Relaxed structures from a DFT study of MoOCl4 adsorbed on bare NiSi(010), in the setting Pnma, whose b is the shortest axis

They can include metastable forms and reference structures, such as a clean host or a free molecule. Learned potentials proposed many of the starting structures, and made any amorphous part.

A slab (Cl4MoNi40OSi40), relaxed in r2SCAN+rVV10 with the first 32 atoms held:
86
Lattice="10.1792 0 0 0 11.0949 0 0 0 28" pbc="T T F"
Si 4.181 0.468 5
Si 9.271 0.468 5
Si 1.636 2.305 5
Si 6.726 2.305 5
Ni 5.048 3.819 5
Ni 10.138 3.819 5
Ni 2.503 4.502 5
Ni 7.593 4.502 5
Si 4.181 6.016 5
Si 9.271 6.016 5
Si 1.636 7.853 5
Si 6.726 7.853 5
Ni 5.048 9.367 5
Ni 10.138 9.367 5
Ni 2.503 10.049 5
Ni 7.593 10.049 5
Ni 2.586 1.046 6.674
Ni 7.676 1.046 6.674
Ni 0.041 1.728 6.674
Ni 5.131 1.728 6.674
Si 3.453 3.242 6.674
Si 8.543 3.242 6.674
Si 0.908 5.079 6.674
Si 5.998 5.079 6.674
Ni 2.586 6.593 6.674
Ni 7.676 6.593 6.674
Ni 0.041 7.276 6.674
Ni 5.131 7.276 6.674
Si 3.453 8.79 6.674
Si 8.543 8.79 6.674
Si 0.908 10.627 6.674
Si 5.998 10.627 6.674
Si 4.156 5.806 8.17
Si 9.264 5.784 8.155
Si 1.64 8.062 8.155
Si 6.706 8.063 8.153
Si 9.257 0.573 8.396
Si 1.628 2.189 8.419
Si 6.721 2.192 8.43
Ni 5.027 3.696 8.386
Ni 10.116 3.692 8.39
Ni 2.442 4.367 8.406
Ni 7.563 4.361 8.401
Ni 5.004 9.505 8.381
Ni 10.1 9.49 8.362
Ni 2.489 10.173 8.371
Ni 7.569 10.172 8.367
Si 4.172 0.611 8.453
Ni 2.543 6.61 9.543
Ni 7.662 6.621 9.515
Ni 0.027 7.248 9.484
Ni 5.107 7.259 9.546
Si 5.96 5.178 9.866
Si 3.392 8.691 9.887
Si 8.502 8.694 9.856
Si 0.807 5.146 9.982
Ni 7.678 1.121 10.237
Ni 0.029 1.618 10.168
Si 3.456 3.289 10.225
Si 0.951 10.543 10.192
Si 6.087 10.582 10.191
Ni 2.54 1.11 10.252
Ni 5.113 1.687 10.321
Si 8.748 3.38 10.322
Ni 2.499 4.983 11.448
Ni 7.535 5.025 11.443
Ni 10.104 8.847 11.43
Ni 5.024 8.92 11.435
Si 4.284 6.431 11.539
Si 9.289 6.583 11.465
Si 1.73 7.403 11.547
Si 6.764 7.374 11.535
Ni 5.004 4.2 11.57
Ni 2.434 9.64 11.607
Ni 7.52 9.579 11.598
Si 9.223 11.043 11.636
Si 4.125 11.081 11.584
Si 6.757 2.779 11.666
Si 1.543 2.818 11.777
Ni 10.066 4.456 11.931
O 9.698 0.551 13.113
Mo 10.069 2.28 13.623
Cl 7.422 2.265 13.684
Cl 2.316 2.198 13.825
Cl 9.702 4.6 14.126
Cl 10.127 1.932 15.908

A slab (Cl4MoNi40OSi40), relaxed in r2SCAN+rVV10 with the first 32 atoms held:
86
Lattice="10.1792 0 0 0 11.0949 0 0 0 28" pbc="T T F"
Si 4.181 0.468 5
Si 9.271 0.468 5
Si 1.636 2.305 5
Si 6.726 2.305 5
Ni 5.048 3.819 5
Ni 10.138 3.819 5
Ni 2.503 4.502 5
Ni 7.593 4.502 5
Si 4.181 6.016 5
Si 9.271 6.016 5
Si 1.636 7.853 5
Si 6.726 7.853 5
Ni 5.048 9.367 5
Ni 10.138 9.367 5
Ni 2.503 10.049 5
Ni 7.593 10.049 5
Ni 2.586 1.046 6.674
Ni 7.676 1.046 6.674
Ni 0.041 1.728 6.674
Ni 5.131 1.728 6.674
Si 3.453 3.242 6.674
Si 8.543 3.242 6.674
Si 0.908 5.079 6.674
Si 5.998 5.079 6.674
Ni 2.586 6.593 6.674
Ni 7.676 6.593 6.674
Ni 0.041 7.276 6.674
Ni 5.131 7.276 6.674
Si 3.453 8.79 6.674
Si 8.543 8.79 6.674
Si 0.908 10.627 6.674
Si 5.998 10.627 6.674
Si 4.179 5.833 8.184
Si 9.265 5.82 8.172
Si 1.639 8.041 8.174
Si 6.706 8.038 8.189
Ni 10.125 3.714 8.334
Si 4.163 0.57 8.409
Si 9.257 0.556 8.4
Si 1.636 2.202 8.418
Si 6.744 2.191 8.441
Ni 5.043 3.712 8.371
Ni 2.461 4.389 8.372
Ni 7.568 4.38 8.39
Ni 4.997 9.494 8.41
Ni 10.101 9.465 8.359
Ni 2.483 10.152 8.359
Ni 7.572 10.157 8.39
Ni 2.561 6.605 9.567
Ni 7.672 6.613 9.591
Ni 0.037 7.238 9.561
Ni 5.096 7.271 9.609
Si 0.84 5.124 9.943
Si 5.957 5.184 9.897
Si 8.519 8.695 9.893
Si 3.357 8.728 9.971
Ni 0.062 1.637 10.14
Ni 2.554 1.087 10.242
Ni 5.106 1.689 10.195
Si 3.476 3.297 10.157
Si 8.741 3.346 10.219
Si 0.976 10.496 10.191
Si 6.038 10.61 10.207
Ni 7.7 1.107 10.304
Si 6.722 2.797 11.517
Ni 2.504 4.946 11.466
Ni 7.574 4.953 11.466
Si 9.337 6.461 11.55
Si 1.703 7.368 11.523
Ni 10.091 8.852 11.481
Ni 5.023 8.986 11.461
Ni 4.986 4.173 11.576
Si 4.294 6.408 11.577
Si 6.792 7.466 11.556
Ni 7.543 9.682 11.582
Si 9.281 0.023 11.707
Si 4.1 0.073 11.693
Si 1.663 2.738 11.717
Ni 10.124 4.26 11.781
Ni 2.399 9.635 11.791
O 9.906 0.484 13.168
Cl 4.149 1.123 13.601
Mo 1.415 1.163 13.604
Cl 0.081 3.342 13.882
Cl 1.975 9.918 13.976
Cl 1.786 1.595 15.801

A slab (Cl4MoNi40OSi40), relaxed in r2SCAN+rVV10 with the first 32 atoms held:
86
Lattice="10.1792 0 0 0 11.0949 0 0 0 28" pbc="T T F"
Si 4.181 0.468 5
Si 9.271 0.468 5
Si 1.636 2.305 5
Si 6.726 2.305 5
Ni 5.048 3.819 5
Ni 10.138 3.819 5
Ni 2.503 4.502 5
Ni 7.593 4.502 5
Si 4.181 6.016 5
Si 9.271 6.016 5
Si 1.636 7.853 5
Si 6.726 7.853 5
Ni 5.048 9.367 5
Ni 10.138 9.367 5
Ni 2.503 10.049 5
Ni 7.593 10.049 5
Ni 2.586 1.046 6.674
Ni 7.676 1.046 6.674
Ni 0.041 1.728 6.674
Ni 5.131 1.728 6.674
Si 3.453 3.242 6.674
Si 8.543 3.242 6.674
Si 0.908 5.079 6.674
Si 5.998 5.079 6.674
Ni 2.586 6.593 6.674
Ni 7.676 6.593 6.674
Ni 0.041 7.276 6.674
Ni 5.131 7.276 6.674
Si 3.453 8.79 6.674
Si 8.543 8.79 6.674
Si 0.908 10.627 6.674
Si 5.998 10.627 6.674
Si 4.175 5.83 8.183
Si 9.264 5.824 8.176
Si 1.63 8.042 8.186
Si 6.718 8.049 8.173
Si 4.195 0.577 8.44
Si 9.271 0.556 8.395
Si 1.65 2.198 8.427
Si 6.693 2.218 8.388
Ni 5.019 3.719 8.357
Ni 10.134 3.711 8.361
Ni 2.476 4.382 8.395
Ni 7.541 4.386 8.384
Ni 5.014 9.481 8.362
Ni 10.095 9.48 8.396
Ni 7.572 10.148 8.36
Ni 2.498 10.161 8.361
Ni 2.588 6.627 9.598
Ni 7.644 6.604 9.55
Ni 0.012 7.264 9.583
Ni 5.123 7.254 9.577
Si 0.879 5.184 9.889
Si 3.438 8.728 9.912
Si 5.915 5.135 9.953
Si 8.446 8.707 9.961
Ni 7.659 1.091 10.113
Ni 2.607 1.11 10.241
Ni 0.029 1.675 10.197
Si 3.517 3.298 10.232
Si 8.597 3.291 10.163
Si 6.02 10.542 10.222
Si 1.046 10.563 10.184
Ni 5.15 1.679 10.272
Ni 7.593 4.954 11.441
Ni 10.148 8.934 11.439
Si 9.195 11.043 11.43
Ni 2.448 4.921 11.466
Si 4.231 6.437 11.538
Si 6.785 7.368 11.515
Ni 5 8.872 11.52
Ni 10.072 4.211 11.571
Si 9.377 6.444 11.569
Si 1.762 7.466 11.586
Ni 2.498 9.689 11.639
Si 1.542 2.673 11.707
Si 6.749 2.737 11.657
Ni 4.974 4.205 11.745
Si 4.185 0.126 11.834
Ni 7.492 9.613 11.774
O 7.005 2.007 13.135
Mo 5.43 1.136 13.663
Cl 1.401 1.943 13.653
Cl 4.478 3.374 13.809
Cl 6.786 10.212 13.865
Cl 4.381 0.555 15.568

A slab (Cl4MoNi40OSi40), relaxed in rev-vdW-DF2 with the first 32 atoms held:
86
Lattice="10.2708 0 0 0 11.1947 0 0 0 28.252" pbc="T T F"
Si 4.219 0.472 5.045
Si 9.354 0.472 5.045
Si 1.651 2.326 5.045
Si 6.787 2.326 5.045
Ni 5.093 3.853 5.045
Ni 10.229 3.853 5.045
Ni 2.526 4.543 5.045
Ni 7.661 4.543 5.045
Si 4.219 6.07 5.045
Si 9.354 6.07 5.045
Si 1.651 7.924 5.045
Si 6.787 7.924 5.045
Ni 5.093 9.451 5.045
Ni 10.229 9.451 5.045
Ni 2.526 10.139 5.045
Ni 7.661 10.139 5.045
Ni 2.609 1.055 6.734
Ni 7.745 1.055 6.734
Ni 0.041 1.744 6.734
Ni 5.177 1.744 6.734
Si 3.484 3.271 6.734
Si 8.62 3.271 6.734
Si 0.916 5.125 6.734
Si 6.052 5.125 6.734
Ni 2.609 6.652 6.734
Ni 7.745 6.652 6.734
Ni 0.041 7.341 6.734
Ni 5.177 7.341 6.734
Si 3.484 8.869 6.734
Si 8.62 8.869 6.734
Si 0.916 10.723 6.734
Si 6.052 10.723 6.734
Si 9.337 5.849 8.232
Si 1.65 8.124 8.238
Si 6.755 8.119 8.235
Si 4.186 5.875 8.254
Ni 5.047 9.586 8.443
Ni 10.192 9.578 8.434
Ni 2.508 10.262 8.445
Ni 7.63 10.254 8.446
Si 4.197 0.615 8.527
Si 9.319 0.576 8.462
Si 1.631 2.21 8.492
Si 6.766 2.21 8.505
Ni 5.07 3.735 8.456
Ni 10.207 3.735 8.451
Ni 2.469 4.406 8.477
Ni 7.631 4.398 8.471
Ni 7.729 6.681 9.621
Ni 0.029 7.306 9.582
Ni 2.57 6.678 9.658
Ni 5.153 7.319 9.662
Si 6.023 5.214 9.949
Si 8.591 8.771 9.937
Si 3.441 8.783 9.973
Si 0.842 5.184 10.053
Ni 0.021 1.641 10.23
Ni 2.556 1.124 10.347
Ni 7.739 1.119 10.321
Si 3.503 3.321 10.305
Si 0.967 10.632 10.28
Si 6.124 10.666 10.273
Ni 5.158 1.694 10.407
Si 8.802 3.403 10.379
Ni 10.197 8.915 11.544
Ni 2.53 5.005 11.561
Ni 7.607 5.064 11.553
Si 9.401 6.594 11.577
Ni 5.068 9.013 11.56
Si 4.158 0.012 11.72
Ni 5.063 4.221 11.673
Si 4.343 6.455 11.675
Si 1.78 7.499 11.687
Si 6.84 7.463 11.666
Ni 2.464 9.742 11.708
Ni 7.589 9.676 11.685
Si 9.3 11.138 11.708
Si 6.825 2.793 11.764
Si 1.584 2.807 11.883
Ni 10.171 4.423 11.986
O 9.846 0.593 13.157
Cl 7.578 2.316 13.816
Mo 10.155 2.296 13.785
Cl 2.337 2.199 13.967
Cl 9.929 4.647 14.223
Cl 10.221 1.963 16.069

A slab (Cl4MoNi40OSi40), relaxed in vdW-DF2 with the first 32 atoms held:
86
Lattice="10.5823 0 0 0 11.5342 0 0 0 29.1088" pbc="T T F"
Si 4.347 0.486 5.198
Si 9.638 0.486 5.198
Si 1.701 2.396 5.198
Si 6.992 2.396 5.198
Ni 5.248 3.97 5.198
Ni 10.54 3.97 5.198
Ni 2.602 4.68 5.198
Ni 7.894 4.68 5.198
Si 4.347 6.254 5.198
Si 9.638 6.254 5.198
Si 1.701 8.164 5.198
Si 6.992 8.164 5.198
Ni 5.248 9.738 5.198
Ni 10.54 9.738 5.198
Ni 2.602 10.447 5.198
Ni 7.894 10.447 5.198
Ni 2.688 1.087 6.938
Ni 7.98 1.087 6.938
Ni 0.043 1.796 6.938
Ni 5.334 1.796 6.938
Si 3.59 3.37 6.938
Si 8.881 3.37 6.938
Si 0.944 5.28 6.938
Si 6.236 5.28 6.938
Ni 2.688 6.854 6.938
Ni 7.98 6.854 6.938
Ni 0.043 7.564 6.938
Ni 5.334 7.564 6.938
Si 3.59 9.138 6.938
Si 8.881 9.138 6.938
Si 0.944 11.048 6.938
Si 6.236 11.048 6.938
Si 1.668 2.405 8.631
Ni 5.27 3.968 8.645
Ni 10.537 3.966 8.647
Si 4.295 6.204 8.615
Si 9.616 6.171 8.594
Si 1.679 8.224 8.621
Si 6.941 8.226 8.595
Ni 2.607 10.444 8.647
Si 4.323 0.495 8.66
Si 9.604 0.493 8.652
Si 6.993 2.383 8.688
Ni 2.586 4.629 8.681
Ni 7.904 4.606 8.715
Ni 5.235 9.802 8.693
Ni 10.548 9.802 8.706
Ni 7.901 10.455 8.654
Ni 7.941 6.875 10.226
Ni 0.01 7.496 10.242
Si 6.21 5.366 10.31
Ni 2.623 6.891 10.303
Ni 5.272 7.532 10.286
Si 8.863 9.035 10.3
Ni 2.672 1.151 10.379
Ni 0.05 1.709 10.388
Si 3.634 3.337 10.395
Si 0.893 5.278 10.429
Si 3.522 9.095 10.409
Si 6.334 11.111 10.4
Ni 5.345 1.758 10.452
Si 9.048 3.372 10.504
Si 1.024 11.068 10.477
Ni 8.009 1.198 10.561
Ni 7.828 4.736 11.823
Ni 2.625 4.757 11.845
Ni 10.484 9.628 11.811
Ni 5.265 9.678 11.807
Si 4.329 0.235 11.897
Ni 5.2 4.114 11.883
Ni 7.858 10.276 11.888
Si 1.756 2.617 12.048
Si 9.556 6.302 11.996
Si 9.578 0.234 12.121
Si 4.354 6.265 12.084
Si 1.656 8.146 12.058
Si 6.991 8.137 12.065
Ni 2.546 10.32 12.116
Si 6.886 2.584 12.158
Ni 10.524 4.144 12.262
O 9.94 0.879 13.628
Cl 6.776 1.813 14.145
Mo 0.789 2.052 14.155
Cl 2.154 11.466 14.305
Cl 9.78 3.858 14.553
Cl 2.167 2.87 15.849

A slab (Cl4MoNi40OSi40), relaxed in rev-vdW-DF2 with the first 32 atoms held:
86
Lattice="10.2708 0 0 0 11.1947 0 0 0 28.252" pbc="T T F"
Si 4.219 0.472 5.045
Si 9.354 0.472 5.045
Si 1.651 2.326 5.045
Si 6.787 2.326 5.045
Ni 5.093 3.853 5.045
Ni 10.229 3.853 5.045
Ni 2.526 4.543 5.045
Ni 7.661 4.543 5.045
Si 4.219 6.07 5.045
Si 9.354 6.07 5.045
Si 1.651 7.924 5.045
Si 6.787 7.924 5.045
Ni 5.093 9.451 5.045
Ni 10.229 9.451 5.045
Ni 2.526 10.139 5.045
Ni 7.661 10.139 5.045
Ni 2.609 1.055 6.734
Ni 7.745 1.055 6.734
Ni 0.041 1.744 6.734
Ni 5.177 1.744 6.734
Si 3.484 3.271 6.734
Si 8.62 3.271 6.734
Si 0.916 5.125 6.734
Si 6.052 5.125 6.734
Ni 2.609 6.652 6.734
Ni 7.745 6.652 6.734
Ni 0.041 7.341 6.734
Ni 5.177 7.341 6.734
Si 3.484 8.869 6.734
Si 8.62 8.869 6.734
Si 0.916 10.723 6.734
Si 6.052 10.723 6.734
Si 4.2 5.902 8.267
Si 9.338 5.896 8.262
Si 1.634 8.092 8.271
Si 6.769 8.104 8.256
Ni 5.062 3.762 8.425
Ni 10.224 3.755 8.429
Ni 5.06 9.564 8.431
Ni 2.515 10.242 8.429
Ni 7.638 10.23 8.428
Si 4.216 0.58 8.51
Si 9.341 0.556 8.464
Si 1.651 2.218 8.498
Si 6.74 2.239 8.457
Ni 2.499 4.424 8.466
Ni 7.61 4.427 8.454
Ni 10.186 9.559 8.46
Ni 2.61 6.691 9.724
Ni 7.711 6.668 9.664
Ni 0.01 7.327 9.707
Ni 5.168 7.316 9.692
Si 0.896 5.224 9.972
Si 5.98 5.173 10.033
Si 3.478 8.817 9.99
Si 8.536 8.8 10.043
Ni 7.728 1.099 10.19
Si 8.678 3.323 10.236
Ni 2.626 1.118 10.326
Ni 0.027 1.69 10.277
Si 3.553 3.322 10.302
Si 6.078 10.637 10.301
Si 1.041 10.657 10.254
Ni 5.195 1.691 10.35
Ni 2.47 4.923 11.568
Ni 7.662 4.982 11.551
Si 6.857 7.472 11.64
Ni 5.042 8.977 11.624
Ni 10.236 9.047 11.555
Si 9.283 11.186 11.569
Si 6.812 2.745 11.741
Ni 10.165 4.23 11.661
Si 4.269 6.458 11.659
Si 9.476 6.467 11.707
Si 1.785 7.581 11.717
Ni 2.521 9.804 11.721
Si 1.546 2.675 11.806
Ni 5.026 4.218 11.834
Si 4.214 0.141 11.925
Ni 7.57 9.728 11.864
O 7.073 2.012 13.232
Mo 5.476 1.146 13.754
Cl 1.389 1.925 13.765
Cl 4.504 3.361 13.896
Cl 6.827 10.318 13.967
Cl 4.396 0.547 15.65

A slab (Cl4MoNi40OSi40), relaxed in vdW-DF2 with the first 32 atoms held:
86
Lattice="10.5823 0 0 0 11.5342 0 0 0 29.1088" pbc="T T F"
Si 4.347 0.486 5.198
Si 9.638 0.486 5.198
Si 1.701 2.396 5.198
Si 6.992 2.396 5.198
Ni 5.248 3.97 5.198
Ni 10.54 3.97 5.198
Ni 2.602 4.68 5.198
Ni 7.894 4.68 5.198
Si 4.347 6.254 5.198
Si 9.638 6.254 5.198
Si 1.701 8.164 5.198
Si 6.992 8.164 5.198
Ni 5.248 9.738 5.198
Ni 10.54 9.738 5.198
Ni 2.602 10.447 5.198
Ni 7.894 10.447 5.198
Ni 2.688 1.087 6.938
Ni 7.98 1.087 6.938
Ni 0.043 1.796 6.938
Ni 5.334 1.796 6.938
Si 3.59 3.37 6.938
Si 8.881 3.37 6.938
Si 0.944 5.28 6.938
Si 6.236 5.28 6.938
Ni 2.688 6.854 6.938
Ni 7.98 6.854 6.938
Ni 0.043 7.564 6.938
Ni 5.334 7.564 6.938
Si 3.59 9.138 6.938
Si 8.881 9.138 6.938
Si 0.944 11.048 6.938
Si 6.236 11.048 6.938
Si 6.944 2.393 8.637
Ni 5.244 3.965 8.634
Si 4.309 6.18 8.591
Si 9.61 6.189 8.609
Si 1.655 8.233 8.594
Si 6.96 8.249 8.591
Ni 7.898 10.45 8.647
Ni 2.612 10.462 8.649
Si 4.322 0.505 8.684
Si 9.622 0.486 8.658
Si 1.702 2.368 8.7
Ni 10.564 3.957 8.652
Ni 2.608 4.603 8.708
Ni 7.881 4.609 8.7
Ni 5.25 9.806 8.68
Ni 10.531 9.803 8.691
Ni 2.653 6.904 10.242
Ni 7.921 6.89 10.202
Ni 5.283 7.523 10.219
Si 0.927 5.378 10.311
Ni 10.58 7.536 10.286
Si 3.582 9.087 10.321
Ni 7.966 1.138 10.364
Si 8.941 3.315 10.409
Si 6.157 5.328 10.369
Si 8.835 9.094 10.4
Si 1.06 11.083 10.434
Ni 0.045 1.729 10.467
Ni 5.365 1.717 10.481
Si 3.714 3.338 10.47
Si 6.316 11.049 10.483
Ni 2.721 1.181 10.555
Ni 2.538 4.726 11.811
Ni 7.888 4.787 11.775
Ni 10.574 9.653 11.841
Si 9.591 0.193 11.911
Ni 10.481 4.135 11.88
Ni 5.213 9.621 11.86
Ni 2.631 10.33 11.943
Si 7.009 2.653 12.023
Si 4.248 6.32 12.019
Si 6.945 8.056 11.984
Ni 5.19 4.17 12.116
Si 9.611 6.289 12.07
Si 1.772 8.178 12.076
Si 4.375 0.296 12.246
Si 1.577 2.586 12.151
Ni 7.855 10.224 12.164
O 7.226 1.913 13.521
Cl 1.396 1.805 14.132
Mo 5.653 1.031 14.211
Cl 4.66 3.303 14.306
Cl 7.206 10.618 14.481
Cl 4.452 0.346 16.064
